Relaxed structures: P-6m2 TaN(10-10) on Cmmm Nb5B6(010)

5 cells of TaN(10-10) on 4 of Nb5B6(010), with [2-423] along [100]; the film is strained by +2.2% and −3.6% in the plane and +0.7% along its normal. The learned potential PET-MAD placed the film on the substrate, for up to three pairs of terminations. DFT then relaxed up to 6 Å on each side of the interface, with the rest of the substrate held and the rest of the film rigid, and the same atoms of each slab alone.

The interface (48 B, 25 N, 40 Nb and 25 Ta atoms), relaxed in r2SCAN+rVV10:
138
Lattice="6.3034 0 0 0 6.5985 0 0 0 48" pbc="T T F"
Nb 1.574 3.298 7.089
Nb 4.726 3.298 7.089
Nb 1.574 6.598 7.089
Nb 4.726 6.598 7.089
B 3.15 1.646 7.793
B 6.301 1.646 7.793
B 3.15 4.945 7.793
B 6.301 4.945 7.793
B 1.573 1.648 8.733
B 4.725 1.648 8.733
B 1.573 4.947 8.733
B 4.725 4.947 8.733
Nb 3.148 3.298 9.633
Nb 6.3 3.298 9.633
Nb 3.148 6.597 9.633
Nb 6.3 6.597 9.633
B 1.573 1.649 10.534
B 4.724 1.649 10.534
B 1.573 4.948 10.534
B 4.724 4.948 10.534
B 3.15 1.65 11.487
B 6.302 1.65 11.487
B 3.15 4.949 11.487
B 6.302 4.949 11.487
Nb 1.576 0 12.22
Nb 4.728 0 12.22
Nb 1.576 3.299 12.22
Nb 4.728 3.299 12.22
Nb 0 1.65 14.042
Nb 3.152 1.65 14.042
Nb 0 4.949 14.042
Nb 3.152 4.949 14.042
B 1.576 0 14.792
B 4.728 0 14.792
B 1.576 3.299 14.792
B 4.728 3.299 14.792
B 0 0 15.828
B 3.152 0 15.828
B 0 3.299 15.828
B 3.152 3.299 15.828
Nb 1.576 1.65 16.577
Nb 4.728 1.65 16.577
Nb 1.576 4.949 16.577
Nb 4.728 4.949 16.577
Nb 0 0 18.399
Nb 3.152 0 18.399
Nb 0 3.299 18.399
Nb 3.152 3.299 18.399
B 1.576 1.65 19.137
B 4.728 1.65 19.137
B 1.576 4.949 19.137
B 4.728 4.949 19.137
B 0 1.65 20.097
B 3.152 1.65 20.097
B 0 4.949 20.097
B 3.152 4.949 20.097
Nb 1.576 0 20.999
Nb 4.728 0 20.999
Nb 1.576 3.299 20.999
Nb 4.728 3.299 20.999
B 0 1.65 21.901
B 3.152 1.65 21.901
B 0 4.949 21.901
B 3.152 4.949 21.901
B 1.576 1.65 22.862
B 4.728 1.65 22.862
B 1.576 4.949 22.862
B 4.728 4.949 22.862
Nb 3.152 0.004 23.59
Nb 6.302 0.002 23.586
Nb 0.003 3.299 23.584
Nb 3.155 3.299 23.589
Nb 1.582 1.652 25.442
Nb 4.748 1.653 25.444
Nb 1.577 4.94 25.432
Nb 4.738 4.955 25.443
B 3.156 0.005 26.204
B 0.01 3.311 26.212
B 3.179 3.295 26.235
B 0.004 6.593 26.226
B 4.739 0.015 27.14
B 1.616 3.318 27.14
B 4.742 3.295 27.145
B 1.58 6.577 27.126
Nb 0.188 1.702 28.029
Nb 3.151 4.973 28.017
Nb 3.139 1.604 28.061
Nb 6.251 4.916 28.056
N 1.676 1.026 29.887
N 0.361 3.547 29.893
N 4.162 2.146 29.989
N 2.96 4.848 30.042
N 5.528 6.115 29.997
Ta 3.575 0.226 30.707
Ta 2.299 2.885 30.72
Ta 4.837 4.188 30.717
Ta 1.069 5.519 30.721
Ta 6.07 1.543 30.78
N 0.427 0.227 32.441
N 2.933 1.558 32.437
N 5.456 2.88 32.435
N 1.675 4.193 32.431
N 4.21 5.501 32.441
Ta 4.826 0.888 33.29
Ta 1.05 2.214 33.291
Ta 3.568 3.531 33.29
Ta 6.094 4.851 33.291
Ta 2.315 6.172 33.285
N 1.681 0.893 34.989
N 4.202 2.212 34.989
N 0.42 3.532 34.989
N 2.941 4.851 34.989
N 5.463 6.171 34.989
Ta 3.569 0.232 35.846
Ta 6.09 1.551 35.846
Ta 2.308 2.871 35.846
Ta 4.829 4.191 35.846
Ta 1.047 5.511 35.846
N 0.417 0.23 37.536
N 2.939 1.55 37.536
N 5.46 2.869 37.536
N 1.678 4.189 37.536
N 4.199 5.509 37.536
Ta 4.83 0.892 38.392
Ta 1.048 2.212 38.392
Ta 3.569 3.531 38.392
Ta 6.091 4.851 38.392
Ta 2.309 6.171 38.392
N 1.681 0.894 40.076
N 4.203 2.214 40.076
N 0.421 3.533 40.076
N 2.942 4.853 40.076
N 5.463 6.173 40.076
Ta 3.574 0.234 40.933
Ta 6.095 1.554 40.933
Ta 2.313 2.874 40.933
Ta 4.834 4.194 40.933
Ta 1.052 5.513 40.933

The strained slab of P-6m2 TaN(10-10) alone (25 N and 25 Ta atoms), relaxed in r2SCAN+rVV10:
50
Lattice="6.3034 0 0 0 6.5985 0 0 0 24" pbc="T T F"
N 1.711 0.91 6.572
N 4.233 2.229 6.572
N 0.451 3.549 6.572
N 2.972 4.869 6.572
N 5.494 6.189 6.572
Ta 3.602 0.251 7.182
Ta 6.124 1.571 7.182
Ta 2.342 2.89 7.182
Ta 4.863 4.21 7.182
Ta 1.081 5.53 7.182
N 0.451 0.25 8.948
N 2.972 1.57 8.948
N 5.494 2.89 8.948
N 1.712 4.209 8.948
N 4.233 5.529 8.948
Ta 4.864 0.91 9.79
Ta 1.082 2.23 9.79
Ta 3.603 3.55 9.79
Ta 6.124 4.869 9.79
Ta 2.342 6.189 9.79
N 1.713 0.91 11.493
N 4.234 2.23 11.493
N 0.452 3.55 11.493
N 2.974 4.87 11.493
N 5.495 6.189 11.493
Ta 3.601 0.25 12.351
Ta 6.122 1.569 12.351
Ta 2.34 2.889 12.351
Ta 4.862 4.209 12.351
Ta 1.079 5.529 12.351
N 0.449 0.248 14.04
N 2.971 1.568 14.04
N 5.492 2.887 14.04
N 1.71 4.207 14.04
N 4.231 5.527 14.04
Ta 4.862 0.91 14.897
Ta 1.08 2.23 14.897
Ta 3.602 3.549 14.897
Ta 6.123 4.869 14.897
Ta 2.341 6.189 14.897
N 1.713 0.912 16.581
N 4.235 2.232 16.581
N 0.453 3.551 16.581
N 2.974 4.871 16.581
N 5.495 6.191 16.581
Ta 3.606 0.252 17.438
Ta 6.127 1.572 17.438
Ta 2.345 2.892 17.438
Ta 4.867 4.212 17.438
Ta 1.085 5.531 17.438

The interface (48 B, 25 N, 40 Nb and 25 Ta atoms), relaxed in r2SCAN+rVV10:
138
Lattice="6.3034 0 0 0 6.5985 0 0 0 48" pbc="T T F"
Nb 3.15 1.648 7.093
Nb 6.301 1.648 7.093
Nb 3.15 4.948 7.093
Nb 6.301 4.948 7.093
B 1.574 3.294 7.832
B 4.726 3.294 7.832
B 1.574 6.593 7.832
B 4.726 6.593 7.832
B 3.151 3.297 8.814
B 6.302 3.297 8.814
B 3.151 6.597 8.814
B 6.302 6.597 8.814
Nb 1.577 1.647 9.572
Nb 4.729 1.647 9.572
Nb 1.577 4.946 9.572
Nb 4.729 4.946 9.572
Nb 0 0.001 11.397
Nb 3.152 0.001 11.397
Nb 0 3.3 11.397
Nb 3.152 3.3 11.397
B 1.576 1.65 12.127
B 4.728 1.65 12.127
B 1.576 4.949 12.127
B 4.728 4.949 12.127
B 0 1.65 13.088
B 3.152 1.65 13.088
B 0 4.949 13.088
B 3.152 4.949 13.088
Nb 1.576 0 13.99
Nb 4.728 0 13.99
Nb 1.576 3.299 13.99
Nb 4.728 3.299 13.99
B 0 1.65 14.891
B 3.152 1.65 14.891
B 0 4.949 14.891
B 3.152 4.949 14.891
B 1.576 1.65 15.852
B 4.728 1.65 15.852
B 1.576 4.949 15.852
B 4.728 4.949 15.852
Nb 0 0 16.589
Nb 3.152 0 16.589
Nb 0 3.299 16.589
Nb 3.152 3.299 16.589
Nb 1.576 1.65 18.411
Nb 4.728 1.65 18.411
Nb 1.576 4.949 18.411
Nb 4.728 4.949 18.411
B 0 0 19.161
B 3.152 0 19.161
B 0 3.299 19.161
B 3.152 3.299 19.161
B 1.576 0 20.197
B 4.728 0 20.197
B 1.576 3.299 20.197
B 4.728 3.299 20.197
Nb 0 1.65 20.947
Nb 3.152 1.65 20.947
Nb 0 4.949 20.947
Nb 3.152 4.949 20.947
Nb 1.576 0 22.768
Nb 4.728 0 22.768
Nb 1.576 3.299 22.768
Nb 4.728 3.299 22.768
B 3.151 1.651 23.504
B 6.302 1.65 23.51
B 3.15 4.948 23.512
B 0.001 4.954 23.512
B 1.573 1.647 24.462
B 4.726 1.652 24.463
B 1.575 4.954 24.472
B 4.726 4.952 24.47
Nb 0.004 3.321 25.375
Nb 3.141 3.299 25.376
Nb 3.149 6.592 25.36
Nb 6.301 6.598 25.373
B 4.724 1.638 26.289
B 1.581 1.67 26.273
B 1.574 4.972 26.335
B 4.716 4.951 26.312
B 3.151 1.632 27.153
B 6.294 1.688 27.156
B 6.296 4.943 27.187
B 3.148 4.962 27.18
Nb 1.466 0.105 28.014
Nb 4.732 3.269 28.008
Nb 1.626 3.286 28.073
Nb 4.763 6.595 28.057
N 6.168 0.448 29.883
N 2.294 1.905 29.963
N 1.169 4.473 29.968
N 3.678 5.921 30.011
N 4.886 3.221 30.051
Ta 4.264 1.236 30.715
Ta 0.469 2.537 30.731
Ta 3.008 3.864 30.732
Ta 5.537 5.173 30.724
Ta 1.761 6.492 30.793
N 1.112 1.228 32.444
N 3.631 2.552 32.445
N 6.165 3.86 32.447
N 4.907 6.504 32.446
N 2.387 5.174 32.453
Ta 3.015 0.569 33.3
Ta 5.525 1.884 33.294
Ta 1.747 3.203 33.302
Ta 4.274 4.525 33.3
Ta 0.486 5.841 33.3
N 6.162 0.566 34.999
N 2.38 1.885 34.999
N 4.901 3.205 34.999
N 1.119 4.525 34.999
N 3.641 5.845 34.999
Ta 4.268 1.225 35.856
Ta 0.486 2.545 35.856
Ta 3.007 3.864 35.856
Ta 5.529 5.184 35.856
Ta 1.747 6.504 35.856
N 1.117 1.223 37.545
N 3.638 2.543 37.545
N 6.159 3.862 37.545
N 2.377 5.182 37.545
N 4.899 6.502 37.545
Ta 3.008 0.565 38.402
Ta 5.529 1.885 38.402
Ta 1.747 3.205 38.402
Ta 4.269 4.524 38.402
Ta 0.487 5.844 38.402
N 6.163 0.567 40.086
N 2.381 1.887 40.086
N 4.902 3.207 40.086
N 1.12 4.526 40.086
N 3.641 5.846 40.086
Ta 4.273 1.227 40.943
Ta 0.491 2.547 40.943
Ta 3.013 3.867 40.943
Ta 5.534 5.187 40.943
Ta 1.752 6.506 40.943
